Relaxed structures from a DFT study of P in place of N at the 180° domain wall on (10-10) in wurtzite GaN

They can include metastable forms and reference structures, such as a clean host or a free molecule. Learned potentials proposed many of the starting structures, and made any amorphous part.

The defect with the wall at one place (Ga108N107P), relaxed in r2SCAN+rVV10:
216
Lattice="10.3488 0 0 0 9.5308 0 0.0003 1.5883 24.8542" pbc="T T T"
N 2.853 2.296 0.973
Ga 4.832 2.295 0.982
N 8.026 2.296 0.975
Ga 10.004 2.296 0.987
N 2.854 5.472 0.978
Ga 4.833 5.472 0.987
N 8.024 5.472 0.981
Ga 10.003 5.472 0.997
N 2.853 8.649 0.974
Ga 4.832 8.649 0.983
N 8.026 8.649 0.976
Ga 10.004 8.649 0.988
Ga 2.225 0.707 1.848
Ga 7.398 0.707 1.85
Ga 2.225 3.883 1.85
N 0.285 0.707 1.866
N 5.459 0.707 1.865
N 0.286 3.882 1.869
N 5.459 3.882 1.867
Ga 7.397 3.883 1.852
N 0.286 7.062 1.87
Ga 2.225 7.061 1.85
N 5.459 7.062 1.867
Ga 7.398 7.062 1.853
N 2.864 0.708 3.69
Ga 4.809 0.707 3.702
N 8.038 0.707 3.692
Ga 9.983 0.708 3.701
N 2.864 3.882 3.691
Ga 4.809 3.883 3.703
N 8.038 3.883 3.694
Ga 9.983 3.882 3.703
N 2.864 7.061 3.692
Ga 4.809 7.061 3.704
N 8.038 7.061 3.695
Ga 9.984 7.061 3.704
N 0.277 2.294 4.605
Ga 2.223 2.295 4.595
N 5.451 2.295 4.608
Ga 7.396 2.295 4.598
N 0.277 5.47 4.602
Ga 2.223 5.471 4.593
N 5.452 5.472 4.605
Ga 7.397 5.471 4.597
N 0.277 8.652 4.602
Ga 2.223 8.651 4.593
N 5.452 8.65 4.606
Ga 7.397 8.65 4.597
N 2.875 2.295 6.432
N 8.047 2.295 6.435
Ga 9.987 2.295 6.446
N 2.876 5.469 6.428
Ga 4.814 5.471 6.448
N 8.047 5.471 6.434
Ga 9.987 5.469 6.442
N 2.876 8.653 6.428
Ga 4.814 8.651 6.448
N 8.047 8.651 6.434
Ga 9.987 8.653 6.442
Ga 4.814 2.295 6.45
N 0.268 0.708 7.319
Ga 2.247 0.707 7.313
N 5.441 0.707 7.327
Ga 7.42 0.708 7.319
N 0.268 3.883 7.318
Ga 2.247 3.883 7.313
N 5.441 3.884 7.326
Ga 7.42 3.883 7.319
N 0.273 7.061 7.298
Ga 2.252 7.061 7.302
N 5.44 7.061 7.321
Ga 7.42 7.061 7.314
Ga 0.331 7.061 9.228
N 2.312 7.061 9.242
Ga 0.331 0.71 9.258
N 2.311 0.707 9.255
Ga 5.506 0.708 9.268
N 7.484 0.709 9.261
Ga 0.331 3.881 9.257
N 2.311 3.884 9.255
Ga 5.506 3.883 9.267
N 7.484 3.881 9.261
Ga 5.507 7.061 9.261
N 7.481 7.061 9.254
Ga 2.936 2.295 10.133
Ga 8.115 2.295 10.141
N 10.054 2.295 10.145
Ga 2.941 5.476 10.123
N 4.88 5.475 10.148
Ga 8.109 5.474 10.131
N 10.048 5.482 10.111
Ga 2.941 8.645 10.123
N 4.88 8.647 10.148
Ga 8.109 8.648 10.131
N 10.048 8.639 10.111
N 4.878 2.295 10.152
Ga 0.355 5.497 11.931
Ga 0.355 8.624 11.931
Ga 0.348 2.296 11.987
N 2.293 2.295 11.977
Ga 5.54 2.295 11.986
N 7.485 2.295 11.988
N 2.3 5.481 11.964
Ga 5.534 5.478 11.983
N 7.475 5.476 11.974
N 2.3 8.64 11.964
Ga 5.534 8.643 11.983
N 7.475 8.645 11.974
N 10.058 3.926 12.832
N 10.058 10.195 12.832
Ga 2.949 3.89 12.864
N 4.884 3.886 12.876
Ga 8.102 3.891 12.904
Ga 2.938 7.061 12.893
N 4.888 7.061 12.903
Ga 8.111 7.061 12.895
N 10.064 7.061 12.883
Ga 2.949 10.232 12.864
N 4.884 10.236 12.876
Ga 8.102 10.23 12.904
Ga 0.434 4.068 14.619
Ga 0.434 10.053 14.619
N 2.363 3.923 14.711
Ga 5.455 3.905 14.727
N 7.387 3.921 14.715
Ga 0.349 7.061 14.726
N 2.297 7.061 14.73
Ga 5.534 7.061 14.738
N 7.477 7.061 14.732
N 2.363 10.199 14.71
Ga 5.454 10.216 14.727
N 7.386 10.2 14.714
Ga 2.892 2.295 15.661
N 4.859 2.295 15.664
Ga 7.829 2.295 15.661
P 10.038 2.295 15.672
Ga 2.952 5.495 15.67
N 4.885 5.492 15.675
Ga 8.103 5.467 15.65
N 10.055 5.519 15.658
Ga 2.952 8.627 15.67
N 4.885 8.63 15.675
N 10.055 8.602 15.658
Ga 8.103 8.655 15.65
Ga 5.455 2.295 17.53
N 7.389 2.295 17.546
Ga 0.343 5.467 17.501
N 2.294 5.473 17.498
Ga 5.536 5.477 17.503
N 7.486 5.469 17.496
N 2.294 8.648 17.498
Ga 5.536 8.645 17.503
Ga 0.343 8.654 17.501
N 7.486 8.652 17.496
N 2.362 2.295 17.551
Ga 0.434 2.295 17.743
Ga 2.951 3.909 18.442
N 4.885 3.907 18.436
Ga 8.106 3.876 18.424
Ga 2.936 7.061 18.419
N 4.889 7.061 18.422
Ga 8.122 7.061 18.415
N 10.067 7.061 18.424
Ga 2.951 10.212 18.442
N 4.885 10.214 18.436
Ga 8.106 10.245 18.424
N 10.06 3.918 18.5
N 10.06 10.203 18.5
Ga 0.35 3.908 20.319
N 2.3 3.89 20.273
Ga 5.53 3.888 20.268
N 7.476 3.886 20.265
Ga 0.35 7.061 20.263
N 2.302 7.061 20.257
Ga 5.526 7.061 20.258
N 7.476 7.061 20.251
Ga 0.349 10.213 20.319
N 2.3 10.231 20.273
Ga 5.53 10.234 20.268
N 7.476 10.235 20.265
Ga 2.945 2.295 21.17
N 4.89 2.295 21.174
Ga 8.119 2.295 21.171
N 10.065 2.295 21.196
Ga 2.948 5.478 21.175
N 4.892 5.476 21.179
Ga 8.117 5.477 21.171
N 10.06 5.492 21.207
Ga 2.948 8.643 21.175
N 4.892 8.645 21.18
Ga 8.117 8.644 21.171
N 10.06 8.629 21.207
Ga 0.353 2.295 23.034
N 2.294 2.295 23.006
Ga 5.527 2.295 23.018
N 7.467 2.295 23.006
Ga 0.354 5.48 23.039
N 2.294 5.475 23.009
Ga 5.528 5.474 23.021
N 7.467 5.474 23.007
Ga 0.354 8.641 23.039
N 2.294 8.646 23.009
Ga 5.528 8.647 23.022
N 7.467 8.647 23.007
Ga 2.922 3.884 23.887
N 4.9 3.884 23.895
Ga 8.095 3.884 23.888
N 10.075 3.885 23.903
Ga 2.924 7.061 23.893
N 4.901 7.06 23.901
Ga 8.096 7.06 23.894
N 10.074 7.06 23.918
Ga 2.922 10.237 23.888
N 4.9 10.237 23.896
Ga 8.095 10.236 23.889
N 10.075 10.236 23.904

The defect with the wall at one place (Ga108N107P), relaxed in r2SCAN+rVV10:
216
Lattice="10.3488 0 0 0 9.5308 0 0.0003 1.5883 24.8542" pbc="T T T"
N 8.03 2.295 0.947
Ga 10.012 2.295 0.934
N 2.861 2.295 0.958
Ga 4.836 2.295 0.966
N 2.859 5.474 0.966
Ga 4.837 5.472 0.973
N 8.031 5.471 0.96
Ga 10.012 5.474 0.963
N 2.859 8.646 0.966
Ga 4.837 8.648 0.972
N 8.032 8.649 0.959
Ga 10.012 8.646 0.962
N 0.295 0.716 1.816
Ga 2.234 0.708 1.836
Ga 7.402 0.71 1.828
N 0.295 3.873 1.816
Ga 2.234 3.881 1.836
Ga 7.401 3.879 1.828
N 0.289 7.06 1.849
Ga 2.228 7.06 1.846
Ga 7.407 7.06 1.838
N 5.463 0.709 1.852
N 5.463 3.881 1.852
N 5.465 7.06 1.857
Ga 9.987 0.731 3.636
Ga 9.987 3.858 3.636
N 2.867 0.71 3.679
Ga 4.809 0.711 3.688
N 8.042 0.715 3.668
N 2.867 3.879 3.679
Ga 4.809 3.877 3.688
N 8.042 3.874 3.668
N 2.858 7.06 3.692
Ga 4.803 7.06 3.69
N 8.049 7.06 3.682
Ga 9.994 7.06 3.691
N 0.285 5.429 4.536
N 0.284 8.691 4.536
N 0.279 2.294 4.587
Ga 2.232 2.294 4.599
N 5.455 2.294 4.608
Ga 7.404 2.294 4.598
Ga 2.24 5.464 4.609
N 5.459 5.469 4.58
Ga 7.394 5.465 4.569
N 5.459 8.65 4.58
Ga 2.24 8.655 4.609
Ga 7.394 8.654 4.569
Ga 9.909 5.287 6.323
Ga 9.909 8.832 6.324
N 2.866 2.294 6.437
Ga 4.809 2.294 6.443
N 8.045 2.294 6.434
Ga 9.994 2.294 6.431
N 2.956 5.433 6.419
Ga 4.888 5.449 6.432
N 7.981 5.432 6.415
N 2.956 8.685 6.419
Ga 4.888 8.669 6.432
N 7.98 8.687 6.415
Ga 2.24 0.7 7.355
N 5.458 0.725 7.379
Ga 7.392 0.728 7.374
N 0.288 0.753 7.362
N 0.288 3.835 7.362
Ga 2.24 3.888 7.355
N 5.458 3.863 7.379
Ga 7.392 3.86 7.374
P 0.305 7.059 7.377
Ga 2.512 7.059 7.365
N 5.484 7.059 7.368
Ga 7.452 7.059 7.366
N 2.858 0.702 9.2
Ga 4.808 0.71 9.208
N 8.05 0.706 9.202
Ga 10 0.7 9.205
N 2.858 3.886 9.2
Ga 4.809 3.878 9.208
N 8.05 3.882 9.202
Ga 10.001 3.887 9.205
Ga 4.889 7.059 9.234
N 2.955 7.059 9.251
N 7.981 7.059 9.256
Ga 9.91 7.059 9.446
N 0.278 2.294 10.129
Ga 2.223 2.294 10.119
N 5.456 2.294 10.126
Ga 7.409 2.294 10.123
N 5.459 5.448 10.141
Ga 7.393 5.446 10.146
Ga 2.238 5.478 10.128
Ga 2.238 8.64 10.128
N 5.459 8.671 10.141
Ga 7.393 8.673 10.146
N 0.285 5.437 10.204
N 0.284 8.681 10.204
N 2.868 2.294 11.955
Ga 4.818 2.294 11.962
N 8.043 2.294 11.961
Ga 9.994 2.294 11.967
Ga 9.995 5.447 12.022
N 2.868 5.469 11.97
Ga 4.815 5.467 11.972
N 8.045 5.465 11.977
N 2.868 8.65 11.969
Ga 4.815 8.652 11.972
N 8.045 8.654 11.977
Ga 9.995 8.672 12.022
N 0.284 3.862 12.911
Ga 2.228 3.878 12.875
N 5.453 3.879 12.884
Ga 7.397 3.877 12.88
N 0.28 7.059 12.9
Ga 2.226 7.059 12.875
N 5.454 7.059 12.878
Ga 7.399 7.059 12.875
Ga 2.228 10.241 12.875
N 5.453 10.24 12.884
Ga 7.397 10.242 12.879
N 0.284 10.256 12.911
N 2.878 3.881 14.712
Ga 4.817 3.881 14.726
N 8.051 3.88 14.714
Ga 9.991 3.875 14.743
N 2.878 7.06 14.711
Ga 4.818 7.06 14.723
N 8.051 7.06 14.711
Ga 9.991 7.06 14.738
N 2.878 10.239 14.711
Ga 4.817 10.239 14.726
N 8.051 10.24 14.713
Ga 9.991 10.245 14.743
N 0.271 2.294 15.622
Ga 2.249 2.295 15.598
N 5.443 2.294 15.605
Ga 7.421 2.295 15.598
N 0.27 5.47 15.608
Ga 2.249 5.471 15.593
N 5.444 5.471 15.6
Ga 7.423 5.471 15.593
Ga 2.25 8.649 15.593
N 5.444 8.649 15.6
Ga 7.422 8.649 15.592
N 0.27 8.65 15.608
N 2.32 2.295 17.539
Ga 5.511 2.295 17.545
N 7.49 2.295 17.537
Ga 0.339 5.472 17.547
N 2.318 5.472 17.535
Ga 5.512 5.472 17.542
N 7.491 5.472 17.533
Ga 0.34 8.649 17.546
N 2.318 8.649 17.534
Ga 5.512 8.649 17.541
N 7.491 8.649 17.532
Ga 0.341 2.295 17.555
Ga 2.946 3.885 18.411
N 4.885 3.885 18.426
Ga 8.119 3.884 18.409
N 10.058 3.885 18.429
Ga 2.946 7.061 18.409
N 4.885 7.061 18.424
Ga 8.119 7.061 18.407
N 10.058 7.061 18.424
Ga 2.946 10.236 18.411
N 4.885 10.236 18.425
Ga 8.119 10.237 18.409
N 10.058 10.236 18.428
N 7.48 7.062 20.248
N 7.48 10.236 20.25
Ga 0.36 3.885 20.263
N 2.306 3.884 20.253
Ga 5.535 3.884 20.262
N 7.48 3.884 20.251
Ga 0.36 7.062 20.259
N 2.306 7.061 20.251
Ga 5.534 7.061 20.261
Ga 0.36 10.236 20.262
N 2.306 10.237 20.253
Ga 5.534 10.237 20.262
Ga 2.947 2.295 21.156
N 4.892 2.295 21.164
Ga 8.121 2.294 21.152
N 10.067 2.294 21.161
Ga 2.947 5.473 21.156
N 4.892 5.473 21.165
Ga 8.121 5.474 21.152
N 10.067 5.475 21.161
Ga 2.947 8.649 21.157
N 4.893 8.649 21.166
Ga 8.121 8.649 21.154
N 10.067 8.649 21.164
Ga 0.356 2.292 23.001
N 2.296 2.294 22.993
Ga 5.529 2.294 23.007
N 7.468 2.292 22.987
Ga 0.356 5.476 23.001
N 2.296 5.474 22.993
Ga 5.529 5.474 23.007
N 7.468 5.475 22.987
Ga 0.356 8.649 23.005
N 2.296 8.649 22.994
Ga 5.529 8.649 23.009
N 7.469 8.649 22.991
Ga 2.924 3.884 23.873
N 4.904 3.884 23.88
Ga 8.092 3.884 23.861
N 10.07 3.884 23.857
Ga 2.923 7.061 23.878
N 4.902 7.061 23.886
Ga 8.097 7.061 23.872
N 10.075 7.062 23.878
Ga 2.923 10.237 23.878
N 4.902 10.237 23.885
Ga 8.097 10.237 23.872
N 10.075 10.236 23.877

The defect with the wall at one place (Ga108N107P), relaxed in r2SCAN+rVV10:
216
Lattice="10.3488 0 0 0 9.5308 0 0.0003 1.5883 24.8542" pbc="T T T"
N 2.856 2.295 0.968
Ga 4.835 2.295 0.977
N 8.028 2.295 0.97
Ga 10.007 2.294 0.977
N 2.856 5.473 0.969
Ga 4.835 5.473 0.978
N 8.028 5.473 0.971
Ga 10.008 5.473 0.979
N 2.856 8.65 0.967
Ga 4.834 8.65 0.976
N 8.029 8.65 0.968
Ga 10.008 8.651 0.975
Ga 2.227 0.707 1.842
Ga 7.401 0.707 1.845
Ga 2.228 3.883 1.841
Ga 7.401 3.884 1.844
Ga 2.228 7.063 1.841
Ga 7.401 7.062 1.843
N 0.288 0.707 1.857
N 5.462 0.707 1.86
N 0.288 3.883 1.854
N 5.462 3.884 1.859
N 0.288 7.064 1.854
N 5.462 7.062 1.859
N 2.867 0.707 3.684
Ga 4.812 0.707 3.697
N 8.04 0.707 3.688
Ga 9.986 0.707 3.692
N 2.867 3.882 3.683
Ga 4.812 3.883 3.696
N 8.04 3.882 3.686
Ga 9.986 3.88 3.688
N 2.867 7.064 3.683
Ga 4.812 7.063 3.696
N 8.04 7.063 3.686
Ga 9.986 7.065 3.688
N 0.28 2.294 4.594
Ga 2.226 2.294 4.588
N 5.453 2.295 4.602
Ga 7.399 2.295 4.593
N 0.281 5.473 4.577
Ga 2.226 5.473 4.58
N 5.455 5.473 4.596
Ga 7.399 5.473 4.587
N 5.453 8.65 4.603
Ga 7.399 8.65 4.593
N 0.28 8.651 4.595
Ga 2.226 8.651 4.589
N 2.878 2.291 6.426
Ga 4.818 2.294 6.446
N 8.05 2.296 6.431
Ga 9.989 2.294 6.435
N 2.883 5.473 6.413
Ga 4.82 5.473 6.438
N 8.048 5.473 6.424
Ga 9.987 5.473 6.409
N 8.05 8.649 6.431
N 2.878 8.654 6.427
Ga 4.818 8.652 6.446
Ga 9.989 8.651 6.435
N 0.263 0.707 7.316
Ga 2.239 0.707 7.311
N 5.45 0.707 7.323
Ga 7.429 0.707 7.319
N 0.278 3.894 7.278
Ga 2.256 3.888 7.295
N 5.442 3.886 7.319
Ga 7.422 3.885 7.313
N 0.278 7.052 7.279
Ga 2.256 7.058 7.295
N 5.442 7.059 7.319
Ga 7.422 7.06 7.313
Ga 0.322 3.91 9.205
N 2.305 3.892 9.237
Ga 0.322 7.035 9.205
N 2.305 7.053 9.238
Ga 0.318 0.707 9.263
N 2.296 0.707 9.256
Ga 5.517 0.707 9.264
N 7.494 0.707 9.264
Ga 5.508 3.89 9.261
N 7.481 3.889 9.254
Ga 5.508 7.054 9.261
N 7.481 7.056 9.254
Ga 2.946 2.302 10.102
N 4.872 2.297 10.128
Ga 8.099 2.303 10.148
N 10.043 2.338 10.084
Ga 2.934 5.472 10.132
Ga 8.107 5.473 10.139
N 10.05 5.473 10.136
Ga 2.946 8.643 10.102
N 4.872 8.648 10.128
Ga 8.099 8.642 10.148
N 10.043 8.607 10.084
N 4.875 5.472 10.157
Ga 0.436 2.48 11.872
Ga 0.436 8.465 11.872
N 2.361 2.335 11.958
Ga 5.453 2.317 11.982
N 7.382 2.333 11.964
Ga 0.349 5.473 11.98
N 2.295 5.473 11.977
Ga 5.534 5.472 11.994
N 7.473 5.473 11.983
N 2.361 8.61 11.958
Ga 5.453 8.628 11.982
N 7.382 8.612 11.964
Ga 2.947 3.907 12.916
N 4.881 3.904 12.924
Ga 8.099 3.878 12.898
N 10.052 3.93 12.905
Ga 2.947 7.038 12.916
N 4.881 7.041 12.924
N 10.052 7.015 12.905
Ga 8.099 7.067 12.898
Ga 2.887 10.238 12.907
N 4.855 10.238 12.912
Ga 7.825 10.238 12.908
P 10.033 10.238 12.919
Ga 0.341 3.879 14.749
N 2.291 3.885 14.746
N 7.484 3.881 14.745
Ga 0.341 7.066 14.749
N 2.291 7.06 14.746
N 7.484 7.064 14.745
Ga 5.534 3.888 14.753
Ga 5.534 7.057 14.753
N 2.36 10.238 14.799
Ga 5.453 10.238 14.779
N 7.386 10.238 14.795
Ga 0.432 10.238 14.989
Ga 2.948 2.321 15.691
N 4.883 2.318 15.685
Ga 8.103 2.288 15.673
N 10.057 2.329 15.747
Ga 2.933 5.473 15.668
N 4.886 5.473 15.67
Ga 8.118 5.473 15.664
N 10.064 5.473 15.672
Ga 2.948 8.624 15.691
N 4.883 8.627 15.685
N 10.057 8.616 15.747
Ga 8.103 8.657 15.673
N 2.298 2.301 17.522
Ga 5.529 2.299 17.514
N 7.475 2.298 17.514
Ga 0.35 5.473 17.509
N 2.3 5.472 17.505
Ga 5.526 5.472 17.504
N 7.475 5.472 17.499
N 2.298 8.643 17.522
Ga 5.529 8.646 17.514
N 7.475 8.647 17.514
Ga 0.349 2.319 17.564
Ga 0.349 8.625 17.564
Ga 2.942 3.89 18.43
N 4.889 3.888 18.427
Ga 8.112 3.888 18.425
Ga 2.942 7.055 18.43
N 4.889 7.057 18.427
Ga 8.111 7.056 18.425
Ga 2.94 10.238 18.426
N 4.888 10.238 18.422
Ga 8.113 10.238 18.425
N 10.063 10.238 18.443
N 10.058 3.904 18.454
N 10.058 7.041 18.454
Ga 0.351 3.892 20.279
N 2.301 3.887 20.263
Ga 5.526 3.886 20.262
N 7.474 3.886 20.259
Ga 0.352 7.053 20.279
N 2.301 7.058 20.263
Ga 5.526 7.059 20.262
N 7.474 7.059 20.259
Ga 0.352 10.238 20.274
N 2.301 10.238 20.26
Ga 5.525 10.238 20.259
N 7.474 10.238 20.259
Ga 2.945 2.296 21.165
N 4.89 2.296 21.171
Ga 8.118 2.296 21.164
N 10.064 2.297 21.179
Ga 2.947 5.473 21.172
N 4.89 5.473 21.176
Ga 8.118 5.472 21.169
N 10.062 5.473 21.193
Ga 2.945 8.649 21.166
N 4.89 8.649 21.172
Ga 8.118 8.648 21.165
N 10.064 8.647 21.18
Ga 0.353 2.296 23.018
N 2.293 2.296 23
Ga 5.528 2.295 23.013
N 7.467 2.296 22.999
Ga 0.354 5.472 23.027
N 2.293 5.472 23.005
Ga 5.528 5.473 23.017
N 7.466 5.473 23.004
Ga 0.353 8.649 23.019
N 2.293 8.649 23.001
Ga 5.528 8.649 23.014
N 7.467 8.649 23
Ga 2.923 3.883 23.883
N 4.901 3.883 23.891
Ga 8.095 3.883 23.884
N 10.074 3.882 23.895
Ga 2.923 7.062 23.884
N 4.901 7.062 23.892
Ga 8.096 7.061 23.884
N 10.074 7.062 23.896
Ga 2.923 10.238 23.881
N 4.901 10.238 23.89
Ga 8.095 10.238 23.881
N 10.074 10.238 23.891

The defect with the wall at one place (Ga108N107P), relaxed in r2SCAN+rVV10:
216
Lattice="10.3488 0 0 0 9.5308 0 0.0003 1.5883 24.8542" pbc="T T T"
N 2.855 2.295 0.967
Ga 4.834 2.295 0.975
N 8.028 2.295 0.971
Ga 10.007 2.294 0.978
N 2.855 5.473 0.967
Ga 4.834 5.473 0.975
N 8.028 5.473 0.973
Ga 10.007 5.473 0.979
N 2.855 8.65 0.965
Ga 4.834 8.65 0.974
N 8.029 8.65 0.97
Ga 10.007 8.651 0.975
Ga 2.228 0.707 1.842
Ga 7.402 0.707 1.847
Ga 2.228 3.883 1.84
Ga 7.401 3.883 1.847
Ga 2.228 7.062 1.84
Ga 7.402 7.062 1.846
N 0.288 0.707 1.858
N 5.462 0.707 1.858
N 0.288 3.883 1.855
N 5.462 3.884 1.856
N 0.288 7.063 1.855
N 5.463 7.062 1.856
N 2.868 0.707 3.683
Ga 4.812 0.707 3.693
N 8.041 0.707 3.689
Ga 9.986 0.707 3.692
N 2.868 3.882 3.679
Ga 4.812 3.883 3.69
N 8.041 3.882 3.688
Ga 9.986 3.881 3.687
N 2.868 7.063 3.679
Ga 4.812 7.062 3.69
N 8.041 7.063 3.688
Ga 9.985 7.065 3.687
N 0.281 2.294 4.595
Ga 2.231 2.296 4.59
N 5.456 2.296 4.598
Ga 7.405 2.294 4.602
N 0.282 5.473 4.578
Ga 2.231 5.473 4.583
N 5.456 5.473 4.592
Ga 7.403 5.473 4.596
Ga 2.23 8.649 4.591
N 5.456 8.649 4.598
N 0.281 8.651 4.596
Ga 7.405 8.651 4.602
N 2.87 2.296 6.425
Ga 4.821 2.296 6.432
N 8.045 2.295 6.439
Ga 9.993 2.294 6.431
N 2.873 5.473 6.414
Ga 4.82 5.473 6.426
N 8.042 5.473 6.433
Ga 9.989 5.473 6.405
N 2.87 8.649 6.425
Ga 4.821 8.649 6.432
N 8.045 8.651 6.439
Ga 9.993 8.651 6.431
N 0.275 0.707 7.347
Ga 2.219 0.707 7.322
N 5.468 0.707 7.337
N 0.282 3.895 7.315
Ga 2.227 3.89 7.322
N 5.459 3.887 7.339
Ga 7.402 3.884 7.343
N 0.282 7.05 7.315
Ga 2.227 7.055 7.323
N 5.459 7.058 7.34
Ga 7.402 7.061 7.343
Ga 7.413 0.707 7.355
N 2.889 0.707 9.145
Ga 9.991 3.9 9.147
Ga 9.991 7.045 9.147
Ga 4.821 0.707 9.168
N 8.055 0.707 9.208
Ga 10.005 0.707 9.207
N 2.889 3.904 9.151
Ga 4.822 3.897 9.178
N 8.049 3.88 9.184
N 2.888 7.041 9.152
Ga 4.822 7.048 9.178
N 8.049 7.065 9.185
N 0.324 2.335 9.99
Ga 2.301 2.302 10.019
N 0.324 8.61 9.99
Ga 2.3 8.643 10.019
N 5.413 2.297 10.057
Ga 7.396 2.299 10.082
N 0.267 5.472 10.06
Ga 2.247 5.472 10.056
N 5.45 5.472 10.078
Ga 7.429 5.472 10.075
N 5.413 8.648 10.057
Ga 7.396 8.646 10.082
Ga 0.419 2.486 11.904
Ga 0.419 8.459 11.904
N 2.384 2.331 11.967
Ga 5.411 2.317 12.004
N 7.368 2.336 12.02
Ga 0.32 5.473 12.008
N 2.297 5.473 12.002
Ga 5.514 5.473 12.024
N 7.485 5.473 12.018
N 2.384 8.614 11.967
Ga 5.411 8.628 12.004
N 7.368 8.609 12.02
Ga 2.943 3.908 12.907
N 4.867 3.907 12.93
Ga 8.096 3.877 12.899
N 10.04 3.93 12.914
Ga 2.943 7.037 12.907
N 4.867 7.038 12.93
N 10.04 7.015 12.914
Ga 8.096 7.068 12.899
Ga 2.886 10.238 12.899
N 4.84 10.238 12.92
Ga 7.812 10.238 12.917
P 10.011 10.238 12.906
N 2.287 3.884 14.744
N 2.287 7.061 14.744
Ga 0.341 3.88 14.76
Ga 5.533 3.888 14.758
N 7.48 3.882 14.752
Ga 0.34 7.066 14.76
Ga 5.533 7.057 14.758
N 7.48 7.063 14.752
N 2.352 10.238 14.794
Ga 5.45 10.238 14.786
N 7.381 10.238 14.807
Ga 0.426 10.238 14.98
Ga 2.941 2.32 15.687
N 4.876 2.319 15.685
Ga 8.097 2.289 15.677
N 10.052 2.326 15.745
Ga 2.928 5.473 15.665
N 4.881 5.473 15.671
Ga 8.112 5.473 15.668
N 10.059 5.473 15.675
Ga 2.941 8.625 15.687
N 4.876 8.626 15.685
N 10.052 8.619 15.745
Ga 8.097 8.656 15.677
N 2.294 2.301 17.52
Ga 5.525 2.299 17.515
N 7.471 2.298 17.518
Ga 0.347 5.473 17.512
N 2.297 5.473 17.504
Ga 5.522 5.473 17.506
N 7.471 5.473 17.504
N 2.294 8.644 17.52
Ga 5.525 8.645 17.515
N 7.471 8.647 17.518
Ga 0.345 2.317 17.563
Ga 0.345 8.627 17.563
Ga 2.938 3.889 18.429
N 4.885 3.888 18.428
Ga 8.108 3.889 18.427
Ga 2.938 7.055 18.429
N 4.885 7.057 18.428
Ga 8.108 7.056 18.428
Ga 2.936 10.238 18.424
N 4.884 10.238 18.422
Ga 8.109 10.238 18.428
N 10.059 10.238 18.443
N 10.055 3.903 18.453
N 10.055 7.042 18.454
Ga 0.349 3.892 20.279
N 2.298 3.887 20.262
Ga 5.523 3.886 20.262
N 7.471 3.886 20.262
Ga 0.349 7.053 20.279
N 2.298 7.058 20.262
Ga 5.523 7.059 20.262
N 7.471 7.059 20.262
Ga 0.349 10.238 20.274
N 2.298 10.238 20.259
Ga 5.522 10.238 20.259
N 7.471 10.238 20.262
Ga 2.943 2.296 21.164
N 4.887 2.296 21.171
Ga 8.116 2.296 21.166
N 10.061 2.297 21.179
Ga 2.944 5.472 21.17
N 4.887 5.473 21.176
Ga 8.115 5.473 21.171
N 10.059 5.473 21.193
Ga 2.943 8.649 21.165
N 4.887 8.649 21.171
Ga 8.116 8.649 21.166
N 10.061 8.648 21.18
Ga 0.351 2.296 23.018
N 2.291 2.296 22.999
Ga 5.526 2.295 23.012
N 7.465 2.296 23.001
Ga 0.352 5.472 23.027
N 2.291 5.472 23.004
Ga 5.526 5.472 23.016
N 7.465 5.473 23.005
Ga 0.351 8.649 23.019
N 2.291 8.649 23
Ga 5.526 8.649 23.012
N 7.465 8.649 23.002
Ga 2.921 3.883 23.882
N 4.899 3.883 23.889
Ga 8.094 3.883 23.885
N 10.073 3.882 23.895
Ga 2.921 7.062 23.882
N 4.899 7.062 23.89
Ga 8.094 7.061 23.886
N 10.073 7.062 23.896
Ga 2.921 10.238 23.88
N 4.899 10.238 23.888
Ga 8.094 10.238 23.883
N 10.072 10.238 23.891
